Relaxed structures: MgOsO4

Films of MgOsO4 with (010) faces were cut to different thicknesses. Each has the bulk's composition, and bare surfaces. Indices refer to the conventional cell of the ordered crystal (Cmmm). On the tetragonal axes of the simpler crystal in which Mg and Os aren't told apart, (010) is of the type {110}. The in-plane lattice was held at the bulk's, and all atoms relaxed.

MgOsO4 (Cmmm), relaxed in PBEsol (our DFT code):
{"group": "Cmmm", "cell": {"a": 6.399, "b": 6.5, "c": 3.127}, "sites": [["Mg", "2a", 0, 0, 0], ["O", "4h", 0.219, 0, 0.5], ["O", "4i", 0, 0.3122, 0], ["Os", "2c", 0, 0.5, 0.5]]}

MgOsO4 (Cmmm), relaxed in r2SCAN+D3(BJ) (our DFT code):
{"group": "Cmmm", "cell": {"a": 6.365, "b": 6.473, "c": 3.127}, "sites": [["Mg", "2a", 0, 0, 0], ["O", "4h", 0.2188, 0, 0.5], ["O", "4i", 0, 0.3108, 0], ["Os", "2c", 0, 0.5, 0.5]]}

MgOsO4 (Cmmm), relaxed in MS-B86bl (VASP):
{"group": "Cmmm", "cell": {"a": 6.464, "b": 6.582, "c": 3.153}, "sites": [["Mg", "2a", 0, 0, 0], ["O", "4h", 0.2201, 0, 0.5], ["O", "4i", 0, 0.3122, 0], ["Os", "2c", 0, 0.5, 0.5]]}

The (010) surface of MgOsO4 (Cmmm), 6.5 Å film, relaxed in r2SCAN (our DFT code):
12
Lattice="3.132 0 0 0 6.3851 0 0 0 18.6905" pbc="T T F"
O 0 0 6.353
Os 1.566 0 7.52
O 1.566 1.83 7.616
O 1.566 4.555 7.616
Mg 0 3.193 7.957
O 0 0 8.772
O 0 3.193 9.919
Mg 0 0 10.734
O 1.566 1.363 11.074
O 1.566 5.022 11.074
Os 1.566 3.193 11.171
O 0 3.193 12.337

The (010) surface of MgOsO4 (Cmmm), 6.5 Å film, relaxed in PBEsol (our DFT code):
12
Lattice="3.1271 0 0 0 6.3992 0 0 0 18.6905" pbc="T T F"
O 0 0 6.365
Os 1.564 0 7.506
O 1.564 1.847 7.614
O 1.564 4.553 7.614
Mg 0 3.2 7.958
O 0 0 8.749
O 0 3.2 9.942
Mg 0 0 10.732
O 1.564 1.353 11.077
O 1.564 5.046 11.077
Os 1.564 3.2 11.185
O 0 3.2 12.325

The (010) surface of MgOsO4 (Cmmm), 6.5 Å film, relaxed in r2SCAN+D3(BJ) (our DFT code):
12
Lattice="3.1268 0 0 0 6.3645 0 0 0 18.6905" pbc="T T F"
O 0 0 6.355
Os 1.563 0 7.52
O 1.563 1.829 7.618
O 1.563 4.535 7.618
Mg 0 3.182 7.959
O 0 0 8.771
O 0 3.182 9.919
Mg 0 0 10.731
O 1.563 1.353 11.072
O 1.563 5.011 11.072
Os 1.563 3.182 11.171
O 0 3.182 12.336

The (010) surface of MgOsO4 (Cmmm), 6.5 Å film, relaxed in MS-B86bl (VASP):
12
Lattice="3.1533 0 0 0 6.4638 0 0 0 18.6905" pbc="T T F"
O 0 0 6.319
Os 1.577 0 7.485
O 1.577 1.856 7.584
O 1.577 4.608 7.584
Mg 0 3.232 7.949
O 0 0 8.745
O 0 3.232 9.945
Mg 0 0 10.742
O 1.577 1.376 11.107
O 1.577 5.088 11.107
Os 1.577 3.232 11.205
O 0 3.232 12.372

The (010) surface of MgOsO4 (Cmmm), 9.7 Å film, relaxed in r2SCAN (our DFT code):
18
Lattice="3.132 0 0 0 6.3851 0 0 0 21.9405" pbc="T T F"
O 0 0 6.459
Os 1.566 0 7.629
O 1.566 1.833 7.61
O 1.566 4.552 7.61
Mg 0 3.193 7.815
O 0 0 8.882
O 0 3.193 9.759
Mg 0 0 10.97
O 1.566 1.397 10.97
Os 1.566 3.193 10.97
O 1.566 4.988 10.97
O 0 3.193 12.181
O 0 0 13.058
Mg 0 3.193 14.126
Os 1.566 0 14.312
O 1.566 1.833 14.331
O 1.566 4.552 14.331
O 0 0 15.482

The (010) surface of MgOsO4 (Cmmm), 9.7 Å film, relaxed in PBEsol (our DFT code):
18
Lattice="3.1271 0 0 0 6.3992 0 0 0 21.9405" pbc="T T F"
O 0 0 6.476
Os 1.564 0 7.614
O 1.564 1.849 7.593
O 1.564 4.55 7.593
Mg 0 3.2 7.811
O 0 0 8.855
O 0 3.2 9.766
Mg 0 0 10.97
O 1.564 1.393 10.97
Os 1.564 3.2 10.97
O 1.564 5.006 10.97
O 0 3.2 12.175
O 0 0 13.085
Mg 0 3.2 14.13
Os 1.564 0 14.327
O 1.564 1.849 14.347
O 1.564 4.55 14.347
O 0 0 15.464

The (010) surface of MgOsO4 (Cmmm), 9.7 Å film, relaxed in r2SCAN+D3(BJ) (our DFT code):
18
Lattice="3.1268 0 0 0 6.3645 0 0 0 21.9405" pbc="T T F"
O 0 0 6.467
Os 1.563 0 7.636
O 1.563 1.832 7.616
O 1.563 4.532 7.616
Mg 0 3.182 7.819
O 0 0 8.888
O 0 3.182 9.761
Mg 0 0 10.97
O 1.563 1.388 10.97
Os 1.563 3.182 10.97
O 1.563 4.977 10.97
O 0 3.182 12.18
O 0 0 13.053
Mg 0 3.182 14.122
Os 1.563 0 14.305
O 1.563 1.832 14.324
O 1.563 4.532 14.324
O 0 0 15.473

The (010) surface of MgOsO4 (Cmmm), 9.7 Å film, relaxed in MS-B86bl (VASP):
18
Lattice="3.1533 0 0 0 6.4638 0 0 0 21.9405" pbc="T T F"
O 0 0 6.39
O 1.577 1.859 7.541
O 1.577 4.605 7.541
Os 1.577 0 7.557
Mg 0 3.232 7.781
O 0 0 8.817
O 0 3.232 9.751
Mg 0 0 10.97
O 1.577 1.414 10.97
Os 1.577 3.232 10.97
O 1.577 5.05 10.97
O 0 3.232 12.189
O 0 0 13.123
Mg 0 3.232 14.16
Os 1.577 0 14.384
O 1.577 1.859 14.4
O 1.577 4.605 14.4
O 0 0 15.551

The (010) surface of MgOsO4 (Cmmm), 13.0 Å film, relaxed in r2SCAN (our DFT code):
24
Lattice="3.132 0 0 0 6.3851 0 0 0 25.1904" pbc="T T F"
O 0 0 6.421
Os 1.566 0 7.592
O 1.566 1.831 7.615
O 1.566 4.554 7.615
Mg 0 3.193 7.871
O 0 0 8.845
O 0 3.193 9.819
Mg 0 0 10.878
O 1.566 1.401 10.975
Os 1.566 3.193 11.046
O 1.566 4.984 10.975
O 0 3.193 12.264
O 0 0 12.926
Os 1.566 0 14.145
O 1.566 1.791 14.215
O 1.566 4.594 14.215
Mg 0 3.193 14.312
O 0 0 15.371
O 0 3.193 16.346
Mg 0 0 17.32
O 1.566 1.361 17.576
Os 1.566 3.193 17.598
O 1.566 5.024 17.576
O 0 3.193 18.769

The (010) surface of MgOsO4 (Cmmm), 13.0 Å film, relaxed in PBEsol (our DFT code):
24
Lattice="3.1271 0 0 0 6.3992 0 0 0 25.1904" pbc="T T F"
O 0 0 6.443
Os 1.564 0 7.58
O 1.564 1.848 7.6
O 1.564 4.551 7.6
Mg 0 3.2 7.865
O 0 0 8.822
O 0 3.2 9.824
Mg 0 0 10.882
O 1.564 1.4 10.972
Os 1.564 3.2 11.043
O 1.564 4.999 10.972
O 0 3.2 12.255
O 0 0 12.935
Os 1.564 0 14.147
O 1.564 1.8 14.218
O 1.564 4.599 14.218
Mg 0 3.2 14.308
O 0 0 15.367
O 0 3.2 16.369
Mg 0 0 17.325
O 1.564 1.352 17.59
Os 1.564 3.2 17.611
O 1.564 5.047 17.59
O 0 3.2 18.748

The (010) surface of MgOsO4 (Cmmm), 13.0 Å film, relaxed in r2SCAN+D3(BJ) (our DFT code):
24
Lattice="3.1268 0 0 0 6.3645 0 0 0 25.1904" pbc="T T F"
O 0 0 6.435
Os 1.563 0 7.603
O 1.563 1.831 7.627
O 1.563 4.533 7.627
Mg 0 3.182 7.881
O 0 0 8.854
O 0 3.182 9.826
Mg 0 0 10.883
O 1.563 1.392 10.979
O 1.563 4.972 10.979
Os 1.563 3.182 11.051
O 0 3.182 12.268
O 0 0 12.923
Os 1.563 0 14.14
O 1.563 1.79 14.211
O 1.563 4.574 14.211
Mg 0 3.182 14.307
O 0 0 15.365
O 0 3.182 16.337
Mg 0 0 17.309
O 1.563 1.351 17.564
Os 1.563 3.182 17.587
O 1.563 5.013 17.564
O 0 3.182 18.755

The (010) surface of MgOsO4 (Cmmm), 13.0 Å film, relaxed in MS-B86bl (VASP):
24
Lattice="3.1533 0 0 0 6.4638 0 0 0 25.1904" pbc="T T F"
O 0 0 6.342
Os 1.577 0 7.509
O 1.577 1.857 7.527
O 1.577 4.607 7.527
Mg 0 3.232 7.81
O 0 0 8.769
O 0 3.232 9.784
Mg 0 0 10.855
O 1.577 1.421 10.947
O 1.577 5.043 10.947
Os 1.577 3.232 11.018
O 0 3.232 12.247
O 0 0 12.943
Os 1.577 0 14.172
O 1.577 1.811 14.243
O 1.577 4.653 14.243
Mg 0 3.232 14.336
O 0 0 15.406
O 0 3.232 16.421
Mg 0 0 17.381
O 1.577 1.375 17.663
Os 1.577 3.232 17.682
O 1.577 5.089 17.663
O 0 3.232 18.848

The (010) surface of MgOsO4 (Cmmm), 16.2 Å film, relaxed in r2SCAN (our DFT code):
30
Lattice="3.132 0 0 0 6.3851 0 0 0 28.4404" pbc="T T F"
O 0 0 6.438
Os 1.566 0 7.61
O 1.566 1.832 7.612
O 1.566 4.553 7.612
Mg 0 3.193 7.842
O 0 0 8.863
O 0 3.193 9.789
Mg 0 0 10.922
O 1.566 1.4 10.97
Os 1.566 3.193 11.008
O 1.566 4.985 10.97
O 0 3.193 12.221
O 0 0 12.985
Os 1.566 0 14.22
O 1.566 1.792 14.22
Mg 0 3.193 14.22
O 1.566 4.593 14.22
O 0 0 15.455
O 0 3.193 16.219
Os 1.566 3.193 17.432
Mg 0 0 17.518
O 1.566 1.4 17.47
O 1.566 4.985 17.47
O 0 3.193 18.651
O 0 0 19.577
Mg 0 3.193 20.598
Os 1.566 0 20.831
O 1.566 1.832 20.828
O 1.566 4.553 20.828
O 0 0 22.002

The (010) surface of MgOsO4 (Cmmm), 16.2 Å film, relaxed in PBEsol (our DFT code):
30
Lattice="3.1271 0 0 0 6.3992 0 0 0 28.4404" pbc="T T F"
O 0 0 6.458
Os 1.564 0 7.595
O 1.564 1.848 7.595
O 1.564 4.551 7.595
Mg 0 3.2 7.837
O 0 0 8.837
O 0 3.2 9.794
Mg 0 0 10.923
O 1.564 1.398 10.966
Os 1.564 3.2 11.006
O 1.564 5.001 10.966
O 0 3.2 12.214
O 0 0 12.992
Os 1.564 0 14.22
O 1.564 1.797 14.22
Mg 0 3.2 14.22
O 1.564 4.602 14.22
O 0 0 15.449
O 0 3.2 16.226
Os 1.564 3.2 17.434
Mg 0 0 17.517
O 1.564 1.398 17.475
O 1.564 5.001 17.475
O 0 3.2 18.647
O 0 0 19.603
Mg 0 3.2 20.603
Os 1.564 0 20.845
O 1.564 1.848 20.845
O 1.564 4.551 20.845
O 0 0 21.982

The (010) surface of MgOsO4 (Cmmm), 16.2 Å film, relaxed in r2SCAN+D3(BJ) (our DFT code):
30
Lattice="3.1268 0 0 0 6.3645 0 0 0 28.4404" pbc="T T F"
O 0 0 6.459
Os 1.563 0 7.628
O 1.563 1.832 7.629
O 1.563 4.533 7.629
Mg 0 3.182 7.858
O 0 0 8.879
O 0 3.182 9.801
Mg 0 0 10.934
O 1.563 1.391 10.98
Os 1.563 3.182 11.018
O 1.563 4.974 10.98
O 0 3.182 12.23
O 0 0 12.986
Os 1.563 0 14.22
O 1.563 1.79 14.22
Mg 0 3.182 14.22
O 1.563 4.574 14.22
O 0 0 15.454
O 0 3.182 16.211
Os 1.563 3.182 17.422
Mg 0 0 17.507
O 1.563 1.391 17.461
O 1.563 4.974 17.461
O 0 3.182 18.64
O 0 0 19.561
Mg 0 3.182 20.582
Os 1.563 0 20.813
O 1.563 1.832 20.811
O 1.563 4.533 20.811
O 0 0 21.981

The (010) surface of MgOsO4 (Cmmm), 16.2 Å film, relaxed in MS-B86bl (VASP):
30
Lattice="3.1533 0 0 0 6.4638 0 0 0 28.4404" pbc="T T F"
O 0 0 6.342
Os 1.577 0 7.508
O 1.577 1.858 7.51
O 1.577 4.606 7.51
Mg 0 3.232 7.769
O 0 0 8.768
O 0 3.232 9.739
Mg 0 0 10.878
O 1.577 1.42 10.925
O 1.577 5.044 10.925
Os 1.577 3.232 10.966
O 0 3.232 12.189
O 0 0 12.976
Os 1.577 0 14.22
O 1.577 1.809 14.22
Mg 0 3.232 14.22
O 1.577 4.655 14.22
O 0 0 15.464
O 0 3.232 16.252
O 1.577 1.42 17.515
Os 1.577 3.232 17.474
O 1.577 5.044 17.515
Mg 0 0 17.563
O 0 3.232 18.701
O 0 0 19.672
Mg 0 3.232 20.672
Os 1.577 0 20.933
O 1.577 1.858 20.93
O 1.577 4.606 20.93
O 0 0 22.099
